Relaxed structures from a DFT study of interstitial H in amorphous InGaZnO4 (cooled at 270 K/ps)

They can include metastable forms and reference structures, such as a clean host or a free molecule. Learned potentials proposed many of the starting structures, and made any amorphous part.

A periodic cell (24 Ga, 1 H, 24 In, 96 O and 24 Zn atoms, charge +1), relaxed in r2SCAN:
169
Lattice="13.0612 0 0 0 13.0612 0 0 0 13.0612" pbc="T T T"
In 2.146 12.185 0.023
O 2.199 4.262 0.148
Ga 1.286 2.585 0.213
O 9.545 6.034 0.285
O 10.674 13.04 0.393
Ga 6.547 3.925 0.518
In 7.591 7.011 0.537
O 12.564 1.891 0.55
O 10.708 10.084 0.624
O 3.566 10.837 0.659
Ga 11.742 11.556 0.654
O 8.537 8.844 0.924
In 11.466 6.137 1.064
O 5.767 8.43 1.126
O 7.731 12.089 1.284
O 5.177 4.022 1.729
In 6.967 10.152 1.718
O 7.905 3.838 1.777
Ga 11.523 1.038 1.88
O 11.857 7.968 1.87
In 5.668 13.046 1.951
O 1.705 2.681 2.099
In 3.187 4.378 2.148
O 2.113 12.643 2.055
O 11.415 4.457 2.207
In 10.069 9.034 2.404
O 12.101 12.262 2.4
Zn 9.651 3.658 2.521
O 3.422 8.368 2.487
Zn 8.561 0.133 2.586
O 4.325 1.416 2.609
O 9.84 1.607 2.556
O 6.923 6.631 2.583
O 1.457 5.398 2.746
Ga 5.174 7.569 2.731
In 3.395 10.462 2.72
O 5.413 11.138 2.72
Ga 2.556 1.216 2.775
O 1.143 10.08 2.799
Zn 6.653 4.76 2.983
In 0.106 3.81 3.112
Ga 12.938 8.832 3.074
O 4.256 6.078 3.426
O 8.315 9.852 3.408
O 6.907 0.761 3.49
O 12.316 1.831 3.474
In 0.874 11.979 3.602
O 9.528 7.335 3.684
In 2.347 7.029 3.823
Zn 7.723 7.889 3.982
O 11.497 9.757 3.982
Zn 4.937 2.508 4.112
O 0.391 7.546 4.229
O 5.886 8.543 4.165
Zn 11.095 11.736 4.184
O 3.333 3.628 4.346
O 9.372 12.529 4.285
O 1.733 0.851 4.398
H 10.097 7.18 4.46
O 9.669 3.652 4.64
O 2.906 11.383 4.598
In 9.8 1.507 4.745
O 6.23 3.992 4.695
Ga 13.049 1.5 5.223
In 8.158 10.864 5.226
O 12.634 12.563 5.159
Ga 6.583 0.605 5.301
O 0.074 3.618 5.252
In 4.625 5.259 5.378
O 4.839 1.137 5.551
Zn 7.954 3.739 5.606
O 2.476 5.901 5.728
O 2.734 8.498 5.682
Ga 11.194 9.28 5.818
O 8.004 1.688 5.95
Zn 11.219 3.814 5.915
In 3.018 0.229 6.026
Zn 12.986 7.178 5.968
Ga 5.656 8.656 5.983
In 2.082 3.793 6.076
O 11.072 7.485 6.104
Ga 2.985 10.244 6.077
O 10.045 10.647 6.085
O 11.32 1.745 6.206
O 6.859 12.1 6.225
O 7.482 9.067 6.316
O 5.386 6.912 6.498
O 1.493 1.676 6.728
O 4.727 10.096 6.696
O 12.578 9.847 6.894
Zn 13.018 11.765 6.87
Ga 2.554 7.239 7.028
O 1.921 11.526 7.005
O 4.138 4.106 7.117
O 7.726 4.475 7.364
O 10.687 4.692 7.55
O 0.781 7.27 7.621
Zn 5.614 11.546 7.662
Zn 5.964 3.873 7.847
Zn 10.715 6.672 7.839
Zn 7.957 1.358 7.917
Zn 10.182 11.433 7.85
O 3.998 12.85 7.99
O 1.412 4.15 8.104
Ga 8.044 8.774 8.075
O 11.824 12.45 8.199
O 6.215 2.013 8.302
In 11.001 1.343 8.356
O 3.491 6.797 8.529
Zn 5.506 6.772 8.454
O 9.034 7.294 8.456
O 9.148 13.016 8.512
Ga 1.259 2.169 8.552
Ga 9.105 4.35 8.563
In 0.405 9.119 8.588
Zn 12.573 4.564 8.738
O 8.957 10.206 8.733
Ga 4.646 1.33 8.814
O 12.536 2.637 8.807
O 2.47 9.425 8.893
O 9.306 2.534 8.959
O 6.454 8.384 9.027
In 3.252 4.673 9.086
In 2.395 11.624 9.102
O 3.151 2.451 9.296
O 5.423 5.027 9.418
O 1.352 0.508 9.5
O 11.734 6.118 9.484
O 6.163 11.571 9.502
In 8.171 11.734 9.933
O 0.457 10.94 9.952
Zn 12.675 12.694 10.037
O 8.628 5.078 10.261
In 2.793 7.768 10.304
Zn 8.973 7.078 10.364
O 0.096 8.424 10.545
O 4.914 0.901 10.601
O 2.117 5.743 10.603
O 11.371 0.902 10.679
Zn 2.791 1.146 10.841
Zn 9.364 1.732 10.801
Zn 6.653 4.796 10.83
Ga 6.235 8.664 10.852
Ga 11.972 7.105 10.992
O 3.02 11.948 11.084
O 7.996 0.464 11.314
O 4.659 7.769 11.277
In 5.073 11.863 11.322
O 10.429 8.007 11.39
Ga 0.744 9.904 11.508
O 0.386 3.269 11.599
O 7.812 8.049 11.588
O 9.008 10.918 11.638
Ga 6.345 1.294 11.744
Ga 11.893 2.248 11.88
Ga 1.114 5 11.927
O 6.707 3.026 11.97
O 10.224 3.008 11.954
O 2.236 8.951 11.982
O 5.83 10.095 11.98
Zn 9.429 4.677 12.062
Ga 9.469 9.297 12.344
O 12.681 6.066 12.378
O 2.232 1.153 12.634
O 6.668 5.497 12.612
O 0.258 11.217 12.745
Zn 8.938 12.433 12.845
O 5.563 0.148 12.95
In 4.135 9.013 12.951

A periodic cell (24 Ga, 1 H, 24 In, 96 O and 24 Zn atoms, charge +1), relaxed in HSE06:
169
Lattice="13.0612 0 0 0 13.0612 0 0 0 13.0612" pbc="T T T"
In 2.136 12.191 0.018
Ga 1.28 2.59 0.208
O 2.187 4.269 0.155
O 9.55 6.028 0.295
O 10.678 13.025 0.402
Ga 6.547 3.925 0.524
In 7.601 7.012 0.538
O 12.558 1.897 0.552
O 10.705 10.078 0.643
O 3.503 10.807 0.66
Ga 11.747 11.546 0.657
O 8.532 8.844 0.938
In 11.464 6.14 1.06
O 5.744 8.458 1.131
O 7.731 12.072 1.298
O 5.16 4.044 1.708
O 7.893 3.836 1.79
In 6.965 10.148 1.751
Ga 11.529 1.033 1.879
O 11.843 7.957 1.893
In 5.665 13.041 1.947
O 2.103 12.662 2.04
O 1.715 2.685 2.092
In 3.183 4.379 2.144
O 11.427 4.47 2.209
In 10.064 9.024 2.413
O 12.111 12.263 2.396
Zn 9.654 3.652 2.528
O 3.413 8.365 2.532
Zn 8.565 0.118 2.601
O 4.332 1.415 2.603
O 9.853 1.595 2.572
O 6.915 6.646 2.566
Ga 5.166 7.583 2.734
In 3.378 10.447 2.712
O 5.384 11.137 2.68
Ga 2.563 1.221 2.767
O 1.469 5.387 2.761
O 1.124 10.093 2.796
Zn 6.622 4.771 2.972
In 0.111 3.808 3.104
Ga 12.934 8.837 3.075
O 4.265 6.081 3.433
O 8.319 9.855 3.419
O 6.902 0.73 3.484
O 12.343 1.833 3.458
In 0.887 11.989 3.588
O 9.53 7.343 3.706
In 2.353 7.014 3.829
Zn 7.72 7.881 3.977
O 11.492 9.754 3.991
Zn 4.92 2.503 4.129
O 0.416 7.565 4.225
O 5.891 8.544 4.168
Zn 11.116 11.74 4.174
O 9.389 12.525 4.299
O 1.75 0.845 4.393
O 3.329 3.635 4.35
H 10.092 7.206 4.486
O 9.664 3.632 4.646
O 2.903 11.371 4.585
O 6.22 4.003 4.692
In 9.792 1.5 4.752
O 12.658 12.563 5.149
Ga 13.058 1.503 5.204
O 0.081 3.613 5.24
In 8.178 10.854 5.238
Ga 6.583 0.585 5.29
In 4.622 5.263 5.378
O 4.838 1.109 5.538
Zn 7.94 3.727 5.603
O 2.477 5.903 5.728
O 2.734 8.5 5.7
Ga 11.202 9.291 5.83
O 7.998 1.672 5.94
Zn 11.216 3.803 5.912
In 3.016 0.227 6.025
Zn 12.991 7.194 5.959
Ga 5.661 8.659 5.982
In 2.082 3.802 6.07
O 11.084 7.499 6.109
Ga 2.992 10.245 6.066
O 10.044 10.642 6.105
O 11.322 1.738 6.19
O 6.865 12.083 6.205
O 7.479 9.073 6.33
O 5.385 6.915 6.489
O 1.512 1.685 6.71
O 4.729 10.096 6.689
O 12.572 9.854 6.922
Zn 13.024 11.766 6.867
Ga 2.553 7.237 7.029
O 1.936 11.525 7.003
O 4.14 4.121 7.109
O 7.728 4.454 7.368
O 10.687 4.692 7.551
O 0.786 7.286 7.613
Zn 5.617 11.548 7.654
Zn 10.707 6.671 7.841
Zn 7.965 1.36 7.914
Zn 5.959 3.861 7.856
Zn 10.18 11.44 7.867
O 3.996 12.852 7.991
O 1.425 4.148 8.095
Ga 8.041 8.78 8.085
O 11.826 12.467 8.191
In 11.015 1.35 8.345
O 6.21 1.999 8.294
Zn 5.5 6.768 8.443
Ga 1.276 2.17 8.532
O 3.486 6.793 8.529
O 9.037 7.309 8.463
O 9.151 13.02 8.538
Ga 9.107 4.342 8.561
In 0.424 9.12 8.592
Zn 12.576 4.562 8.741
O 8.943 10.215 8.744
Ga 4.647 1.323 8.82
O 12.553 2.632 8.779
O 9.326 2.529 8.945
O 2.472 9.424 8.921
O 6.456 8.373 9.035
In 3.252 4.673 9.077
In 2.397 11.623 9.101
O 3.16 2.457 9.288
O 5.414 5.022 9.418
O 1.37 0.514 9.48
O 11.739 6.121 9.49
O 6.178 11.611 9.496
O 0.475 10.953 9.946
In 8.174 11.736 9.944
Zn 12.691 12.712 10.019
O 8.623 5.072 10.253
In 2.81 7.755 10.306
Zn 8.965 7.08 10.368
O 0.047 8.461 10.537
O 4.915 0.91 10.608
O 2.123 5.739 10.602
O 11.388 0.923 10.675
Zn 2.792 1.147 10.835
Zn 9.387 1.714 10.789
Zn 6.64 4.782 10.835
Ga 6.227 8.644 10.856
Ga 11.966 7.116 10.992
O 3.025 11.953 11.078
O 8 0.467 11.323
O 4.655 7.749 11.29
In 5.072 11.875 11.295
O 10.416 7.995 11.412
Ga 0.751 9.908 11.495
O 0.369 3.292 11.615
O 7.798 8.045 11.601
O 9 10.907 11.643
Ga 6.35 1.285 11.753
Ga 11.884 2.262 11.891
Ga 1.114 5.014 11.933
O 5.781 10.093 11.929
O 6.676 3.019 11.985
O 10.214 3.006 11.956
O 2.23 8.933 11.961
Zn 9.409 4.673 12.063
O 12.686 6.089 12.382
Ga 9.47 9.296 12.358
O 2.205 1.151 12.619
O 6.71 5.487 12.616
O 0.26 11.212 12.74
O 5.574 0.126 12.946
In 4.133 9.03 12.926
Zn 8.935 12.418 12.855

A periodic cell (24 Ga, 24 In, 96 O and 24 Zn atoms), relaxed in r2SCAN:
168
Lattice="13.0612 0 0 0 13.0612 0 0 0 13.0612" pbc="T T T"
In 2.188 12.225 0.029
Ga 1.286 2.592 0.237
O 2.163 4.286 0.193
O 9.524 6.032 0.315
O 10.659 13.053 0.362
Ga 6.521 3.956 0.536
In 7.572 7.035 0.531
O 10.719 10.1 0.497
O 12.574 1.877 0.558
O 3.542 10.821 0.648
Ga 11.742 11.584 0.638
O 8.495 8.897 0.842
In 11.459 6.122 1.087
O 5.727 8.423 1.141
O 7.741 12.132 1.216
In 6.907 10.213 1.606
O 5.144 4.079 1.736
O 7.873 3.855 1.801
O 11.848 7.974 1.806
In 5.692 0.039 1.945
Ga 11.509 1.025 1.888
O 1.7 2.692 2.128
O 2.167 12.666 2.071
In 3.151 4.42 2.192
O 11.396 4.425 2.203
In 10.034 9.131 2.272
O 12.09 12.285 2.364
Zn 9.626 3.626 2.525
Zn 8.612 0.017 2.612
O 4.346 1.462 2.629
O 9.819 1.581 2.552
O 6.918 6.664 2.588
O 3.382 8.39 2.56
O 1.127 10.135 2.732
In 3.362 10.493 2.715
O 5.375 11.182 2.658
Ga 2.577 1.24 2.808
O 1.403 5.424 2.809
Ga 5.124 7.595 2.76
Zn 6.623 4.798 2.999
Ga 12.93 8.863 3.003
In 0.081 3.8 3.143
O 8.222 10.024 3.303
O 6.952 0.698 3.498
O 12.304 1.816 3.483
O 4.219 6.095 3.456
In 0.81 12.016 3.539
O 11.455 9.74 3.832
In 2.287 7.051 3.905
O 9.541 7.739 3.863
Zn 7.685 8.005 3.892
Zn 4.917 2.545 4.152
O 5.846 8.568 4.185
O 0.393 7.739 4.312
O 1.714 0.839 4.404
O 3.303 3.639 4.365
O 9.421 12.517 4.35
Zn 11.072 11.558 4.488
O 9.677 3.645 4.641
O 2.911 11.384 4.623
In 9.801 1.5 4.738
O 6.215 4.016 4.709
Ga 13.04 1.488 5.237
Ga 10.431 8.658 5.175
In 8.103 10.902 5.204
O 12.651 12.516 5.193
Ga 6.574 0.624 5.301
O 0.075 3.563 5.275
In 4.606 5.278 5.41
O 4.824 1.144 5.547
Zn 7.958 3.749 5.603
O 2.733 8.493 5.74
O 2.491 5.892 5.775
O 7.991 1.711 5.925
Zn 11.218 3.821 5.93
O 9.995 10.324 5.898
In 3.018 0.203 6.025
Ga 5.675 8.634 6.011
In 2.06 3.796 6.108
Zn 12.973 8.083 6.104
Ga 3.031 10.238 6.084
O 11.318 1.716 6.198
O 11.173 7.426 6.226
O 6.82 12.117 6.227
O 7.485 9.074 6.324
O 5.43 6.891 6.524
O 1.522 1.652 6.745
O 4.753 10.076 6.728
Zn 0.038 11.697 6.88
O 4.133 4.094 7.137
Ga 2.493 7.22 7.074
O 12.43 9.857 7.132
O 1.974 11.492 7.055
O 7.74 4.473 7.367
O 10.712 4.651 7.591
O 0.784 7.424 7.691
Zn 10.615 10.833 7.728
Zn 5.632 11.532 7.689
Zn 5.974 3.897 7.848
Zn 7.964 1.359 7.899
Zn 10.807 6.653 7.895
O 4.033 12.843 8.004
O 1.395 4.111 8.15
Ga 8.096 8.717 8.052
O 6.221 2.027 8.25
O 11.853 12.336 8.217
In 10.966 1.207 8.306
O 9.037 7.202 8.432
O 9.172 13 8.351
O 3.492 6.783 8.544
Zn 5.507 6.783 8.482
Ga 1.256 2.133 8.565
Ga 9.117 4.333 8.566
In 0.446 9.211 8.749
O 9.106 10.11 8.678
Ga 4.667 1.345 8.794
O 12.511 2.531 8.77
Zn 12.516 4.464 8.755
O 9.318 2.516 8.95
O 6.49 8.395 9.013
O 2.537 9.462 9.019
In 3.252 4.658 9.1
In 2.451 11.634 9.159
O 3.176 2.442 9.314
O 5.427 5.027 9.434
O 1.385 0.496 9.53
O 11.764 6.056 9.54
O 6.272 11.496 9.502
In 8.325 11.736 9.762
Zn 12.694 12.687 10.044
O 0.535 10.968 10.095
O 8.629 5.043 10.281
Zn 8.96 7.038 10.34
In 2.813 7.752 10.327
O 4.995 0.908 10.569
O 2.144 5.73 10.635
O 11.376 0.872 10.694
O 0.056 8.451 10.66
Zn 9.398 1.756 10.78
Zn 6.663 4.798 10.843
Ga 6.264 8.723 10.83
Zn 2.855 1.153 10.859
Ga 11.968 7.084 11.02
O 3.121 12.001 11.114
O 4.695 7.818 11.249
O 8.027 0.48 11.255
In 5.184 11.886 11.304
O 10.403 7.965 11.365
O 8.998 10.926 11.544
O 0.399 3.252 11.595
O 7.816 8.05 11.554
Ga 0.763 9.881 11.635
Ga 6.404 1.316 11.729
Ga 11.906 2.22 11.886
Ga 1.102 4.991 11.933
O 10.252 3.014 11.957
O 6.718 3.052 11.993
O 5.879 10.114 12.036
Zn 9.448 4.677 12.082
O 2.234 8.869 12.05
Ga 9.445 9.302 12.249
O 12.667 6.035 12.399
O 2.269 1.19 12.646
O 6.632 5.525 12.621
O 0.305 11.227 12.825
Zn 8.942 12.444 12.764
O 5.583 0.196 12.941
In 4.143 9.022 12.94

A periodic cell (24 Ga, 24 In, 96 O and 24 Zn atoms), relaxed in HSE06:
168
Lattice="13.0612 0 0 0 13.0612 0 0 0 13.0612" pbc="T T T"
In 2.179 12.229 0.025
Ga 1.282 2.596 0.237
O 2.153 4.293 0.202
O 9.528 6.025 0.315
O 10.659 13.037 0.376
Ga 6.516 3.962 0.544
In 7.582 7.035 0.531
O 10.712 10.095 0.513
O 12.57 1.881 0.562
Ga 11.744 11.575 0.644
O 3.482 10.797 0.656
O 8.489 8.895 0.855
In 11.456 6.121 1.077
O 5.703 8.461 1.149
O 7.741 12.106 1.233
O 5.127 4.089 1.724
In 6.91 10.206 1.667
O 7.863 3.862 1.811
O 11.844 7.959 1.82
In 5.681 0.033 1.939
Ga 11.514 1.02 1.888
O 1.707 2.699 2.125
O 2.146 12.681 2.057
In 3.147 4.424 2.194
O 11.405 4.443 2.209
In 10.034 9.112 2.272
O 12.092 12.283 2.366
Zn 9.626 3.626 2.534
Zn 8.607 0.021 2.618
O 4.344 1.454 2.625
O 9.832 1.576 2.57
O 6.904 6.677 2.568
O 3.37 8.39 2.613
O 5.345 11.186 2.631
O 1.112 10.142 2.74
In 3.344 10.479 2.715
Ga 2.574 1.242 2.8
O 1.414 5.416 2.825
Ga 5.112 7.609 2.762
Zn 6.595 4.809 2.99
Ga 12.926 8.86 3.005
In 0.084 3.803 3.137
O 8.232 10.016 3.327
O 6.939 0.683 3.486
O 12.33 1.819 3.466
O 4.223 6.098 3.461
In 0.814 12.023 3.528
O 11.445 9.732 3.822
In 2.285 7.042 3.915
O 9.543 7.735 3.863
Zn 7.686 7.983 3.889
Zn 4.899 2.54 4.161
O 5.856 8.566 4.185
O 0.408 7.753 4.316
O 1.722 0.831 4.399
O 3.299 3.645 4.372
O 9.424 12.517 4.358
Zn 11.08 11.56 4.47
O 9.669 3.63 4.648
O 2.91 11.378 4.618
In 9.789 1.494 4.746
O 6.204 4.027 4.706
Ga 13.044 1.489 5.216
Ga 10.435 8.656 5.165
In 8.128 10.893 5.219
O 12.665 12.509 5.183
Ga 6.572 0.606 5.286
O 0.081 3.558 5.263
In 4.6 5.281 5.407
O 4.823 1.118 5.533
Zn 7.942 3.741 5.602
O 2.491 5.896 5.777
O 2.723 8.499 5.761
O 7.982 1.698 5.916
Zn 11.216 3.814 5.925
O 10.01 10.318 5.896
In 3.016 0.201 6.021
Ga 5.684 8.638 6.007
In 2.057 3.803 6.101
Zn 12.981 8.08 6.114
Ga 3.038 10.241 6.079
O 11.319 1.709 6.179
O 11.179 7.445 6.23
O 6.83 12.103 6.205
O 7.489 9.072 6.331
O 5.42 6.897 6.514
O 1.538 1.658 6.728
O 4.758 10.075 6.72
Zn 0.048 11.7 6.878
O 4.131 4.112 7.131
Ga 2.498 7.219 7.078
O 1.989 11.492 7.058
O 12.448 9.862 7.164
O 7.74 4.458 7.372
O 10.711 4.652 7.59
O 0.797 7.433 7.7
Zn 10.642 10.802 7.734
Zn 5.637 11.539 7.675
Zn 7.968 1.372 7.899
Zn 5.968 3.888 7.858
Zn 10.799 6.65 7.89
O 4.032 12.846 8.006
O 1.405 4.105 8.139
Ga 8.096 8.723 8.058
O 6.213 2.018 8.244
O 11.853 12.347 8.207
In 10.973 1.208 8.292
O 9.043 7.219 8.442
O 9.175 13.025 8.391
Ga 1.266 2.131 8.544
O 3.489 6.779 8.549
Zn 5.501 6.778 8.469
Ga 9.118 4.33 8.567
O 12.521 2.522 8.745
O 9.102 10.123 8.668
Ga 4.667 1.341 8.802
Zn 12.516 4.459 8.755
In 0.474 9.209 8.759
O 9.337 2.521 8.942
O 6.495 8.385 9.018
O 2.546 9.462 9.049
In 3.251 4.656 9.092
In 2.455 11.636 9.162
O 3.182 2.447 9.309
O 5.419 5.025 9.434
O 1.401 0.5 9.512
O 11.768 6.06 9.543
O 6.294 11.546 9.486
In 8.337 11.737 9.765
Zn 12.707 12.699 10.024
O 0.555 10.977 10.092
O 8.622 5.044 10.276
Zn 8.958 7.041 10.348
In 2.833 7.738 10.334
O 5 0.922 10.578
O 2.152 5.724 10.635
O 11.397 0.885 10.698
O 0.019 8.484 10.658
Zn 9.425 1.736 10.766
Ga 6.255 8.699 10.83
Zn 2.852 1.156 10.855
Zn 6.647 4.792 10.852
Ga 11.964 7.093 11.018
O 3.131 12.009 11.11
O 8.034 0.488 11.273
O 4.695 7.793 11.265
In 5.19 11.905 11.271
O 10.395 7.958 11.384
O 9 10.919 11.54
O 0.387 3.271 11.614
O 7.809 8.052 11.565
Ga 0.772 9.885 11.627
Ga 6.413 1.315 11.741
Ga 11.904 2.228 11.897
Ga 1.105 5.002 11.94
O 10.25 3.011 11.957
O 6.688 3.052 12.011
O 2.235 8.859 12.033
O 5.826 10.114 11.969
Zn 9.435 4.669 12.076
Ga 9.443 9.303 12.26
O 12.672 6.053 12.4
O 2.245 1.187 12.636
O 6.652 5.525 12.629
O 0.304 11.224 12.819
Zn 8.934 12.428 12.775
O 5.602 0.176 12.937
In 4.148 9.05 12.913

A periodic cell (24 Ga, 1 H, 24 In, 96 O and 24 Zn atoms, charge +1), relaxed in r2SCAN:
169
Lattice="13.0612 0 0 0 13.0612 0 0 0 13.0612" pbc="T T T"
In 2.192 12.231 0.033
O 10.648 12.912 0.03
Ga 1.306 2.61 0.248
O 2.197 4.298 0.208
O 9.521 6.019 0.355
O 12.554 1.898 0.523
Ga 6.538 3.933 0.544
O 10.676 10.105 0.522
In 7.563 7.025 0.552
Ga 11.777 11.519 0.624
O 3.543 10.828 0.658
O 8.475 8.892 0.863
In 11.464 6.122 1.096
O 5.717 8.417 1.153
O 7.757 12.098 1.264
O 5.158 4.065 1.741
In 6.89 10.186 1.675
O 7.882 3.82 1.818
O 11.832 7.978 1.817
In 5.687 0.042 1.953
Ga 11.639 1.137 1.963
O 1.685 2.706 2.137
O 2.13 12.69 2.069
In 3.169 4.435 2.2
O 11.422 4.412 2.203
O 12.079 12.376 2.249
In 10.014 9.119 2.291
O 9.885 1.536 2.489
Zn 9.644 3.625 2.506
Zn 8.628 0.005 2.64
O 4.337 1.46 2.631
O 6.914 6.654 2.602
O 3.376 8.403 2.581
O 1.082 10.164 2.694
In 3.344 10.501 2.72
O 5.363 11.194 2.682
Ga 2.567 1.253 2.817
O 1.421 5.46 2.8
Ga 5.116 7.594 2.769
Zn 6.631 4.785 3.002
Ga 12.916 8.871 3.006
In 0.115 3.867 3.185
O 8.225 10.015 3.34
O 6.967 0.705 3.49
O 12.346 1.871 3.534
O 4.216 6.093 3.456
In 0.779 12.029 3.53
O 11.441 9.754 3.837
In 2.291 7.07 3.917
O 9.539 7.718 3.878
Zn 7.682 7.976 3.924
Zn 4.906 2.549 4.152
O 5.848 8.569 4.186
O 0.393 7.756 4.314
O 1.711 0.844 4.417
O 3.288 3.638 4.369
O 9.43 12.52 4.376
O 9.681 3.628 4.618
O 2.88 11.384 4.616
Zn 11.048 11.523 4.609
In 9.812 1.498 4.73
O 6.207 4.011 4.714
Ga 10.427 8.64 5.183
In 8.09 10.891 5.234
O 12.638 12.519 5.185
Ga 6.577 0.629 5.293
Ga 0.011 1.516 5.282
O 0.08 3.606 5.307
In 4.604 5.28 5.411
O 4.825 1.142 5.541
Zn 7.955 3.742 5.592
O 2.736 8.496 5.742
O 2.49 5.899 5.78
O 8 1.712 5.918
Zn 11.211 3.851 5.912
O 9.987 10.304 5.921
In 3.017 0.205 6.025
Ga 5.663 8.636 6.012
In 2.066 3.812 6.132
Zn 12.977 8.081 6.106
Ga 3.023 10.244 6.079
O 11.33 1.735 6.197
O 11.181 7.422 6.24
O 6.823 12.131 6.236
O 7.477 9.063 6.33
O 5.428 6.891 6.524
O 4.749 10.088 6.715
O 1.483 1.651 6.758
Zn 0.047 11.715 6.886
O 4.118 4.093 7.142
Ga 2.5 7.226 7.078
O 12.434 9.874 7.138
O 1.976 11.501 7.056
O 7.739 4.471 7.354
O 10.72 4.643 7.596
O 0.787 7.426 7.691
Zn 5.618 11.543 7.68
Zn 5.971 3.902 7.846
Zn 10.647 10.794 7.753
Zn 7.95 1.358 7.89
Zn 10.827 6.652 7.911
O 4.027 12.856 8.002
Ga 8.098 8.699 8.052
O 1.367 4.091 8.175
O 11.855 12.354 8.227
In 10.943 1.208 8.263
O 6.22 2.034 8.26
O 9.169 13.008 8.341
O 9.046 7.188 8.431
O 3.499 6.778 8.542
Zn 5.513 6.778 8.481
Ga 1.24 2.136 8.587
Ga 9.112 4.346 8.557
In 0.462 9.211 8.745
O 9.113 10.097 8.665
Ga 4.663 1.354 8.798
Zn 12.495 4.442 8.773
O 9.319 2.52 8.941
O 12.479 2.491 8.886
O 6.5 8.385 9.023
O 2.555 9.463 9.012
In 3.248 4.657 9.111
In 2.466 11.634 9.158
O 3.174 2.449 9.319
O 5.426 5.023 9.433
O 1.4 0.5 9.535
O 6.263 11.512 9.49
O 11.758 6.042 9.56
In 8.316 11.722 9.723
Zn 12.724 12.708 10.03
O 0.548 10.971 10.077
O 8.617 5.04 10.273
Zn 8.964 7.033 10.338
In 2.846 7.76 10.322
O 4.985 0.91 10.577
O 2.167 5.748 10.642
O 0.049 8.458 10.653
Zn 9.339 1.825 10.775
Zn 6.651 4.799 10.847
Ga 6.273 8.71 10.841
O 11.417 0.818 10.866
Zn 2.861 1.162 10.867
Ga 11.977 7.083 11.03
O 3.12 12.001 11.12
O 8.033 0.48 11.239
O 4.712 7.799 11.265
In 5.181 11.88 11.297
O 10.403 7.941 11.39
O 8.942 10.861 11.503
O 0.459 3.296 11.594
O 7.819 8.025 11.57
Ga 0.786 9.879 11.61
Ga 6.401 1.314 11.722
Ga 11.953 2.348 11.823
O 10.275 3.066 11.896
O 6.753 3.039 11.993
Ga 1.146 5.04 11.964
O 2.248 8.87 12.04
O 5.875 10.11 12.028
Zn 9.426 4.716 12.077
H 10.957 0.178 12.18
Ga 9.414 9.265 12.256
O 12.687 6.047 12.417
O 6.662 5.502 12.632
O 2.267 1.199 12.652
Zn 8.762 12.33 12.73
O 0.319 11.217 12.802
O 5.629 0.172 12.942
In 4.149 9.03 12.941
